Relaxed crystal structures

RaY2NiO5 (Immm), relaxed in r2SCAN:
{"group": "Immm", "cell": {"a": 3.792, "b": 5.819, "c": 11.342}, "sites": [["Ra", "2a", 0, 0, 0], ["Y", "4j", 0.5, 0, 0.2971], ["Ni", "2c", 0.5, 0.5, 0], ["O", "2d", 0.5, 0, 0.5], ["O", "8l", 0, 0.2367, 0.3496]]}
